Relaxed structures: Fm-3m K2O(111) on F-43m GaAs(111)B

3 cells of K2O(111) on 4 of GaAs(111)B, with [11-2] along [10-1]; the film is strained by +3.0% and +3.0% in the plane and −2.8% along its normal. The learned potential PET-MAD placed the film on the substrate, for up to three pairs of terminations. DFT then relaxed up to 6 Å on each side of the interface, with the rest of the substrate held and the rest of the film rigid, and the same atoms of each slab alone.

The interface (28 As, 28 Ga, 30 K and 15 O atoms), relaxed in r2SCAN+rVV10:
101
Lattice="7.9899 0 0 -3.9949 6.9194 0 0 0 51.84" pbc="T T F"
As -0.003 0.291 6.638
Ga 3.992 2.481 6.554
As -1.746 3.308 6.637
As 1.741 3.31 6.635
Ga -2.154 5.673 6.555
Ga 2.153 5.671 6.55
As 0 6.915 6.698
Ga 0.002 0.004 9.12
Ga -1.991 3.454 9.119
Ga 1.993 3.455 9.117
Ga 0.003 6.918 9.194
As 1.993 1.155 9.984
As 6.001 1.155 9.985
As 0.002 4.604 9.984
As 3.996 4.611 9.974
Ga 1.998 1.153 12.421
Ga 5.992 1.153 12.421
Ga 0 4.613 12.421
Ga 3.995 4.613 12.421
As 0 2.307 13.236
As 3.995 2.307 13.236
As -1.998 5.766 13.236
As 1.998 5.766 13.236
Ga 0 2.307 15.683
Ga 3.995 2.307 15.683
Ga -1.998 5.766 15.683
Ga 1.998 5.766 15.683
As 0 0 16.498
As 3.995 0 16.498
As -1.997 3.46 16.498
As 1.997 3.46 16.498
Ga 0 0 18.944
Ga 3.995 0 18.944
Ga -1.997 3.46 18.944
Ga 1.997 3.46 18.944
As 1.998 1.153 19.76
As 5.992 1.153 19.76
As 0 4.613 19.76
As 3.995 4.613 19.76
Ga 1.998 1.153 22.206
Ga 5.992 1.153 22.206
Ga 0 4.613 22.206
Ga 3.995 4.613 22.206
As 0.005 2.305 22.962
As -2.002 5.763 22.962
As 1.996 5.772 22.966
As 3.992 2.307 23.179
Ga 0.048 2.219 25.37
Ga -2.096 5.754 25.374
Ga 2.043 5.87 25.375
Ga 3.976 2.309 25.765
As 0.007 0.002 26.388
As -1.831 3.475 26.352
As 1.859 3.613 26.361
As -0.067 6.758 26.353
Ga -0.021 4.616 27.952
K 5.752 0.613 28.887
K 1.665 1.605 28.866
K 4.577 4.68 28.889
O -0.025 4.625 29.73
O 3.987 2.308 30.254
O 3.989 6.918 30.325
K -1.303 2.425 30.99
K 2.534 4.583 30.99
K -1.267 6.838 31.011
K 3.99 2.313 32.825
K 7.973 0.002 32.851
K -0.009 4.615 32.897
O -1.302 2.402 33.681
O 2.554 4.604 33.679
O -1.281 6.843 33.687
K 5.318 0.004 34.551
K 1.323 2.31 34.551
K 5.318 4.617 34.551
K 2.654 0.005 36.361
K 6.649 2.311 36.361
K 2.654 4.618 36.361
O 5.322 0.003 37.232
O 1.327 2.31 37.232
O 5.321 4.616 37.232
K 7.981 0.004 38.104
K 3.986 2.31 38.104
K -0.009 4.617 38.104
K 5.317 0.005 39.913
K 1.322 2.311 39.913
K 5.317 4.618 39.913
O 7.985 0 40.771
O 3.99 2.307 40.771
O -0.005 4.613 40.771
K 2.652 0 41.634
K 6.647 2.306 41.634
K 2.652 4.613 41.634
K 7.984 0 43.448
K 3.989 2.307 43.448
K -0.006 4.613 43.448
O 6.65 2.299 44.313
O 2.655 4.605 44.313
O -1.34 6.911 44.313
K 1.326 2.303 45.309
K 5.321 4.61 45.309
K 1.326 6.916 45.309

The strained slab of Fm-3m K2O(111) alone (30 K and 15 O atoms), relaxed in r2SCAN+rVV10:
45
Lattice="7.9899 0 0 -3.9949 6.9194 0 0 0 30.24" pbc="T T F"
K 5.316 0.005 7.099
K 1.32 2.31 7.098
K 5.316 4.62 7.099
O 7.979 0.005 8.043
O 3.983 2.311 8.043
O -0.011 4.618 8.045
K 2.654 0.005 8.899
K 6.648 2.312 8.898
K 2.652 4.616 8.897
K 7.981 0.005 10.709
K 3.987 2.313 10.711
K -0.008 4.619 10.713
O 2.657 0.006 11.577
O 6.651 2.312 11.576
O 2.657 4.619 11.576
K 5.322 0.006 12.443
K 1.327 2.313 12.443
K 5.322 4.619 12.443
K 2.658 0.007 14.253
K 6.653 2.314 14.253
K 2.658 4.62 14.253
O 5.326 0.006 15.124
O 1.331 2.312 15.124
O -2.664 4.619 15.124
K 7.985 0.006 15.996
K 3.99 2.313 15.996
K -0.005 4.619 15.996
K 5.321 0.007 17.805
K 1.326 2.314 17.805
K 5.321 4.62 17.805
O -0.001 0.003 18.663
O 3.994 2.309 18.663
O -0.001 4.616 18.663
K 2.657 0.002 19.526
K 6.652 2.309 19.526
K 2.657 4.615 19.526
K -0.002 0.003 21.34
K 3.993 2.309 21.34
K -0.002 4.616 21.34
O 6.654 2.301 22.205
O 2.659 4.608 22.205
O -1.336 6.914 22.205
K 5.325 -0.001 23.201
K 1.33 2.306 23.201
K 5.325 4.612 23.201

The interface (28 As, 28 Ga, 30 K and 15 O atoms), relaxed in r2SCAN+rVV10:
101
Lattice="7.9899 0 0 -3.9949 6.9194 0 0 0 56" pbc="T T F"
As -2.003 5.761 7.271
Ga -2.003 3.704 8.829
Ga -3.782 6.794 8.838
Ga -0.223 6.79 8.84
As 5.984 1.148 9.358
Ga 1.994 3.463 9.713
As 1.994 1.129 9.977
As -0.03 4.619 9.978
As 4.017 4.624 9.981
Ga 5.992 1.155 12.075
Ga 1.997 1.166 12.399
Ga 0.011 4.606 12.399
Ga 3.985 4.607 12.402
As 0 2.307 13.133
As 3.995 2.307 13.133
As -1.998 5.766 13.133
As 1.998 5.766 13.133
Ga 0 2.307 15.58
Ga 3.995 2.307 15.58
Ga -1.998 5.766 15.58
Ga 1.998 5.766 15.58
As 0 0 16.395
As 3.995 0 16.395
As -1.997 3.46 16.395
As 1.997 3.46 16.395
Ga 0 0 18.842
Ga 3.995 0 18.842
Ga -1.997 3.46 18.842
Ga 1.997 3.46 18.842
As 1.998 1.153 19.657
As 5.992 1.153 19.657
As 0 4.613 19.657
As 3.995 4.613 19.657
Ga 1.998 1.153 22.104
Ga 5.992 1.153 22.104
Ga 0 4.613 22.104
Ga 3.995 4.613 22.104
As 0 2.307 22.919
As 3.995 2.307 22.919
As -1.998 5.766 22.919
As 1.998 5.766 22.919
Ga -0.007 2.297 25.374
Ga 3.984 2.312 25.374
Ga -2.022 5.772 25.374
Ga 1.997 5.786 25.373
As 7.981 0.005 26.177
As -1.994 3.464 26.204
As 1.977 3.48 26.195
As -0.017 6.913 26.198
Ga 7.975 0.008 28.607
Ga 3.962 0.435 28.6
Ga 2.391 3.249 28.588
Ga 5.609 3.245 28.609
As 6.026 1.106 29.688
As 1.911 1.154 29.685
As 3.989 4.69 29.691
K 3.935 2.377 32.35
K -0.111 4.772 32.393
K 7.879 0.126 32.463
O 2.577 0.086 33.665
O -1.416 2.469 33.653
O 2.505 4.775 33.675
K 1.251 2.445 34.343
K 5.195 4.726 34.349
K 5.216 0.149 34.385
K 2.547 0.125 36.24
K 6.564 2.454 36.237
K 2.546 4.752 36.249
O 5.218 0.14 37.139
O 1.224 2.442 37.131
O 5.214 4.747 37.132
K 7.88 0.137 37.963
K 3.886 2.443 37.963
K -0.109 4.749 37.963
K 5.217 0.137 39.772
K 1.222 2.444 39.772
K 5.217 4.75 39.772
O 7.884 0.136 40.644
O 3.889 2.443 40.644
O -0.106 4.749 40.644
K 2.554 0.137 41.515
K 6.549 2.443 41.515
K 2.554 4.749 41.515
K 7.88 0.137 43.325
K 3.885 2.444 43.325
K -0.11 4.75 43.325
O 2.558 0.133 44.183
O 6.553 2.44 44.183
O 2.558 4.746 44.183
K 5.215 0.133 45.045
K 1.22 2.439 45.045
K 5.215 4.745 45.045
K 2.557 0.133 46.859
K 6.552 2.439 46.859
K 2.557 4.746 46.859
O 5.217 0.125 47.724
O 1.222 2.431 47.724
O 5.217 4.738 47.724
K 7.884 0.13 48.721
K 3.889 2.436 48.721
K -0.106 4.743 48.721
